Relaxed surfaces of Hf7AsO16 (P1)

Miller indices refer to the conventional cell with roughly a = 7.2 Å, b = 7.3 Å, c = 10.6 Å, alpha = 84.2°, beta = 83.6°, gamma = 89.8°. A slab's termination, or an adsorbate's site, needn't be the most stable one. Unless it was free, the lattice is the bulk crystal's, which may come from another functional.

A (011) slab (4 As, 28 Hf and 64 O atoms), relaxed in r2SCAN with the first 42 atoms held:
96
Lattice="7.2176 0 0 -1.1551 12.2238 0 0 0 26.8316" pbc="T T F"
O 5.925 0.146 10.991
O 1.8 6.191 10.969
O 4.198 3.592 11.126
Hf 1.835 8.472 11.413
Hf 6.018 2.363 11.519
O 3.686 7.702 11.728
Hf -0.546 11.718 11.676
O 0.642 1.621 11.836
Hf 3.658 5.529 11.761
O 5.645 6.094 11.825
Hf 2.638 2.085 11.923
Hf 5.655 8.239 11.85
O 1.42 12.183 11.915
Hf 0.259 5.3 12.102
Hf 3.272 11.493 12.219
O 5.301 10.216 12.493
O 4.487 1.43 12.584
O 2.139 4.038 12.582
O 0.315 7.619 12.571
O 2.062 9.808 12.928
O 6.385 3.718 13.048
O 3.572 5.77 13.783
O -0.719 12.025 13.811
O 5.362 8.078 14.061
O 0.62 5.5 14.178
O 3.608 11.282 14.206
O 1.945 1.977 14.385
Hf 5.418 10.282 14.607
Hf 2.429 4.191 14.696
Hf 0.046 7.442 14.852
O 0.076 9.538 14.864
O 4.339 3.345 14.97
O 2.048 7.913 14.951
Hf 2.075 10.035 14.983
Hf 6.376 4.064 15.054
As 0.941 0.764 15.249
As 4.625 1.532 15.154
O 6.493 1.893 15.208
Hf 3.894 7.156 15.302
O 1.267 11.917 15.645
O 5.759 5.975 15.655
O 3.978 9.349 15.828
O 3.437 1.979 7.532
O 3.555 6.884 7.48
O -0.781 8.309 7.566
O 0.513 1.601 7.857
O 5.411 4.368 7.92
O 0.725 10.549 8.201
O 0.176 5.781 8.268
Hf 5.379 6.576 8.283
Hf 2.391 0.541 8.419
O 3.221 11.846 8.49
Hf 0.029 3.704 8.575
O 2.067 4.216 8.561
Hf 2.14 6.31 8.742
As 3.48 10.068 8.776
Hf 6.392 0.377 8.873
Hf 3.884 3.35 8.879
As -0.197 9.238 8.899
O 5.276 10.476 8.851
O 5.738 2.236 9.422
O 1.304 8.182 9.357
O 3.991 5.752 9.661
O 0.903 0.04 9.772
O 5.78 7.945 9.841
O 2.845 1.781 9.957
O 3.048 10.119 10.538
O -0.041 3.98 10.552
O -0.026 9.729 10.804
O 0.926 3.745 15.991
O 5.806 11.722 16.129
O 2.812 5.575 16.243
O 4.245 1.574 16.901
O -0.034 7.674 16.877
O 1.187 1.265 17.066
O 1.834 9.958 17.197
O 5.95 3.883 17.28
O 4.266 7.281 17.405
Hf 1.855 12.204 17.83
Hf 0.602 3.163 17.879
Hf 3.639 9.23 17.899
Hf 6.063 6.108 17.968
Hf 5.692 11.989 18.121
O 2.582 3.657 18.237
Hf 2.704 5.836 18.21
O 5.599 9.8 18.223
O 3.696 11.355 18.276
O 0.683 5.239 18.432
Hf 0.257 8.919 18.393
Hf 4.443 2.856 18.489
O 6.475 1.774 18.797
O 2.231 7.941 18.816
O 0.272 11.34 18.805
O 4.475 5.126 18.975
O 3.453 1.325 19.241
O -0.676 7.471 19.33

A (011) slab (4 As, 28 Hf and 64 O atoms), relaxed in r2SCAN with the first 43 atoms held:
96
Lattice="7.2176 0 0 -1.1551 12.2238 0 0 0 26.9083" pbc="T T F"
O 0.597 1.779 11.093
O 3.585 7.562 11.12
O 0.767 10.48 11.3
Hf 5.395 6.561 11.521
Hf 2.405 0.471 11.611
Hf 0.023 3.721 11.766
O 0.053 5.817 11.779
O 2.025 4.193 11.865
Hf 2.052 6.314 11.897
O 3.161 11.848 11.885
Hf 6.353 0.343 11.969
As 3.447 10.035 12.068
O 5.314 10.396 12.123
Hf 3.871 3.435 12.216
As -0.237 9.267 12.163
O 5.736 2.254 12.569
O 1.243 8.197 12.559
O 3.955 5.629 12.743
O 0.902 0.023 12.888
O 5.836 7.994 13.011
O 2.835 1.837 13.125
O -0.082 3.969 13.783
O 3.059 10.087 13.824
O 0.005 9.771 13.985
O 5.925 0.146 14.189
O 1.8 6.191 14.167
O 4.198 3.592 14.324
Hf 1.835 8.472 14.611
Hf 6.018 2.363 14.717
O 3.686 7.702 14.926
Hf -0.546 11.718 14.874
O 0.642 1.621 15.033
Hf 3.658 5.529 14.959
O 5.645 6.094 15.023
Hf 5.655 8.239 15.048
Hf 2.638 2.085 15.121
O 1.42 12.183 15.113
Hf 0.259 5.3 15.3
Hf 3.272 11.493 15.417
O 5.301 10.216 15.691
O 4.487 1.43 15.782
O 2.139 4.038 15.78
O 0.315 7.619 15.769
O 6.957 0.192 7.526
O 2.863 6.349 7.532
O -0.124 5.827 7.896
O 4.874 8.653 7.946
O 1.829 2.474 7.966
O 2.876 11.951 8.048
Hf 1.854 4.886 8.347
Hf 4.875 10.927 8.434
O 5.625 2.421 8.479
O 1.422 8.521 8.518
O 3.727 3.993 8.614
Hf -0.575 7.955 8.64
O -0.433 10.106 8.588
Hf 3.61 1.809 8.696
Hf 0.231 1.536 8.885
Hf 5.714 4.541 8.863
Hf 3.269 7.697 8.975
Hf 1.523 10.618 8.999
O 5.221 6.514 9.455
O 3.314 9.876 9.543
O 2.087 0.311 9.567
O 0.276 3.844 9.584
O 2.014 6.096 9.896
O 5.197 12.172 9.994
O 3.607 2.029 10.689
O -0.685 8.3 10.703
O 5.328 4.37 10.972
O 2.058 9.794 16.177
O 6.35 3.756 16.259
O -0.464 11.75 16.939
O 3.543 5.848 16.969
O 5.369 8.139 17.184
O 0.631 5.531 17.336
O 3.669 11.332 17.406
O 1.904 1.802 17.782
Hf -0.006 7.445 17.885
Hf 5.411 10.271 17.876
Hf 2.335 4.36 18.128
Hf 6.347 4.199 18.236
O 1.971 7.857 18.233
Hf 2.146 9.946 18.175
As 4.628 1.643 18.3
O 6.259 2.042 18.319
O 4.204 3.389 18.308
As 1.256 0.342 18.361
O 0.042 9.428 18.409
Hf 3.891 7.085 18.496
O 5.845 6.197 18.858
O 1.455 11.715 18.946
O 3.948 9.266 18.987
O 0.746 3.866 19.212
O 6.022 11.902 19.252
O 3.018 5.62 19.462

A (001) slab (2 As, 14 Hf and 32 O atoms), relaxed in r2SCAN with the first 18 atoms held:
48
Lattice="7.2176 0 0 0.0232 7.3024 0 0 0 25.4735" pbc="T T F"
Hf 1.178 1.074 11.089
Hf 4.813 4.743 11.16
Hf 1.414 4.92 11.531
Hf 5.026 1.316 11.564
O 1.073 2.936 11.904
O 4.727 6.606 11.983
O 1.775 6.807 12.417
O 5.354 3.209 12.503
O 6.891 1.017 12.761
O 3.294 4.689 12.861
O 3.99 1.284 13.402
O 0.322 4.927 13.374
Hf 7.173 2.922 13.761
Hf 3.584 6.587 13.807
Hf 0.313 6.83 14.099
Hf 3.793 3.128 14.206
O 1.797 2.816 14.561
O 5.494 6.391 14.674
O 6.675 0.563 7.654
O 3.104 4.232 7.682
O 3.304 0.71 7.971
O 6.872 4.337 7.959
Hf 6.667 2.344 8.543
Hf 3.092 6.02 8.551
Hf 3.172 2.517 8.809
Hf 6.769 6.152 8.784
O 1.24 2.319 9.303
O 4.857 5.992 9.357
O 5.057 2.885 9.727
O 1.447 6.528 9.668
O 6.544 0.848 10.216
O 2.975 4.5 10.259
O 3.184 1.429 10.718
O 6.803 5.081 10.698
O 2.046 0.169 14.851
O 5.657 3.375 15.095
O 7.066 1.266 15.271
O 3.171 5.264 15.475
O 0.387 5.752 16
O 3.709 2.212 16.233
Hf 1.762 1.645 16.393
As 5.69 5.77 16.427
Hf 5.776 1.91 16.638
As 2.023 5.582 16.778
O 5.514 7.297 17.178
O 2.181 7.148 17.412
O 0.217 2.303 17.545
O 2.07 4.279 17.735

A (101) slab (4 As, 28 Hf and 64 O atoms), relaxed in r2SCAN with the first 40 atoms held:
96
Lattice="7.3024 0 0 1.055 12.1303 0 0 0 27.0651" pbc="T T F"
Hf 1.078 8.534 11.499
O 0.635 4.915 11.746
Hf 5.952 5.352 11.743
As 4.566 2.257 11.829
O 2.94 9.296 11.809
Hf 2.921 11.463 11.765
Hf 0.887 2.742 11.892
O 6.102 3.19 11.912
Hf 4.924 8.806 11.914
O 4.928 10.948 11.885
Hf 2.518 5.649 12.177
Hf 6.831 11.585 12.233
O 0.282 0.797 12.506
O 4.408 6.873 12.582
O 6.813 9.398 12.663
O 2.49 3.612 12.774
O 1.41 7.23 13.058
O 4.802 1.082 13.307
O 5.837 5.144 13.758
O 2.821 11.239 13.761
O 7.464 11.35 14.134
O 4.7 9.023 14.207
O 0.479 2.804 14.27
O 2.903 5.587 14.334
Hf 0.545 0.639 14.607
Hf 4.758 6.791 14.676
O 2.538 1.443 14.862
Hf 2.331 3.633 14.874
Hf 6.598 9.702 14.924
O 4.344 3.005 15.015
O 6.621 7.551 15.007
Hf 1.332 7.03 15.072
O 1.296 9.14 15.09
As 4.267 1.111 15.247
Hf 6.221 3.817 15.265
Hf 3.14 9.938 15.314
O 5.201 11.455 15.379
O 0.739 5.062 15.636
O 6.093 1.422 15.698
O 3.226 7.684 15.819
O 1.698 2.706 7.474
O 5.657 8.732 7.49
O 6.277 2.773 7.703
O 3.734 0.45 8.046
O 7.768 6.324 8.024
O 2.747 9.193 7.997
Hf 0.451 3.99 8.249
Hf 4.82 10.301 8.419
O 0.303 0.483 8.562
Hf 5.567 1.188 8.642
O 4.276 6.53 8.623
Hf 2.225 7.203 8.639
O 6.72 11.084 8.555
O 2.498 5.005 8.662
Hf 2.112 1.427 8.908
Hf 6.167 7.427 8.855
Hf 1.394 10.55 8.897
O 4.065 2.925 9.187
As 4.146 4.681 9.199
O 5.944 4.936 9.418
O 7.985 8.61 9.404
O 3.237 11.191 9.6
O 0.832 2.965 9.89
O 5.119 9.043 9.931
O 2.217 6.988 10.598
O 5.385 0.972 10.733
O 4.008 4.929 10.931
O 1.009 10.719 10.979
O 2.261 1.266 11.057
O 6.477 7.237 11.055
O 5.051 5.404 16.207
O 2.03 11.532 16.184
O 2.267 3.415 16.879
O 4.063 1.287 17.042
O 6.521 9.521 17.023
O 1.108 7.103 17.228
O 6.557 3.672 17.308
O 3.427 9.827 17.342
O 0.622 1.35 17.855
Hf 5.934 1.769 17.86
Hf 1.164 4.88 17.906
Hf 2.949 7.887 17.915
Hf 5.005 5.148 18.175
O 4.93 7.38 18.247
Hf 2.047 11.293 18.184
Hf 2.5 2.092 18.443
O 3.006 5.76 18.358
Hf 6.92 8.01 18.437
As 5.789 10.706 18.381
O 7.25 11.814 18.521
O 4.573 3.084 18.821
O 6.83 5.864 18.856
O 1.541 9.042 18.872
O 2.368 0.136 19.146
O 1.531 3.558 19.325
O 6.195 9.508 19.588

A (010) slab (4 As, 28 Hf and 64 O atoms), relaxed in r2SCAN with the first 42 atoms held:
96
Lattice="7.2176 0 0 -1.1783 10.5728 0 0 0 28.2121" pbc="T T F"
O 2.039 2.304 11.326
O 4.747 5.517 11.291
O 1.657 7.509 11.44
Hf 6.648 4.585 11.455
Hf 6.062 9.832 11.467
Hf 2.693 9.334 11.659
Hf 3.248 4.082 11.757
O 0.847 10.152 11.827
O 1.396 4.817 11.923
O 0.053 0.937 12.723
O -0.536 6.201 12.847
Hf 5.395 1.688 12.958
Hf 4.84 6.986 13.034
Hf 2.052 1.266 13.114
O 3.585 2.731 13.23
Hf 1.459 6.522 13.193
O 5.957 8.832 13.237
O 3.309 5.602 13.335
O 3.955 0.212 13.386
O 6.476 3.563 13.354
O 3.02 8.207 13.448
O 1.243 2.387 14.765
O 0.961 7.701 14.884
O 0.621 10.391 14.866
O 5.836 1.956 15.007
As -0.237 3.483 15.082
O 0.767 4.972 15.109
O 5.207 7.167 15.068
Hf 2.479 9.388 15.11
Hf -0.919 9.001 15.248
As 3.447 4.157 15.463
O 4.466 9.805 15.496
O 5.314 4.415 15.721
O 3.686 0.582 16.374
O 3.161 5.724 16.392
Hf 1.835 1.389 16.579
Hf 1.25 6.568 16.675
Hf 5.655 0.941 16.791
O 0.005 2.806 16.847
O 3.059 3.155 16.906
Hf 5.197 6.252 16.887
O 2.394 8.38 16.879
O 1.275 3.037 7.577
O 1.895 0.471 7.741
O 5.881 2.927 7.715
O 1.008 8.535 7.673
O 0.532 5.576 7.774
O 5.651 0.082 7.943
O 5.215 8.066 7.889
As -0.042 4.028 8.046
Hf 2.459 10.072 8.015
As 3.476 4.879 8.143
Hf -0.853 9.678 8.125
O 5.153 5.203 8.543
O 3.041 6.431 9.047
O 3.745 1.213 9.195
Hf 1.891 2.052 9.267
Hf 1.2 7.284 9.325
Hf 5.681 1.71 9.434
O 3.053 3.846 9.564
Hf 5.124 6.999 9.556
O 2.478 9.058 9.648
O 0.256 0.705 9.7
O 0.068 3.45 9.738
O -0.492 8.695 9.848
O -0.293 6.181 10.131
O 5.352 0.234 11.199
O 5.277 2.877 11.198
O 4.569 8.172 11.246
O 0.323 0.064 17.038
O -0.6 7.94 17.071
O -0.265 5.477 17.506
O 5.14 2.125 18.421
O 4.501 7.392 18.483
O 4.294 10.071 18.541
O 2.06 1.621 18.623
O 4.821 4.78 18.636
O 1.586 6.855 18.69
Hf 6.694 3.78 18.793
Hf 6.105 9.01 18.842
Hf 2.748 8.594 19.015
O 0.884 9.471 18.999
Hf 3.329 3.338 19.088
O 1.483 4.176 19.086
Hf 5.463 0.992 20.124
Hf 2.153 0.501 20.212
Hf 4.849 6.261 20.196
O 0.141 0.067 20.326
Hf 1.561 5.79 20.308
O 6.561 2.615 20.423
O -0.459 5.35 20.41
O 5.993 7.892 20.447
O 3.594 2.005 20.617
O 2.753 10.093 20.557
O 3.329 4.796 20.67
O 3.013 7.308 20.67
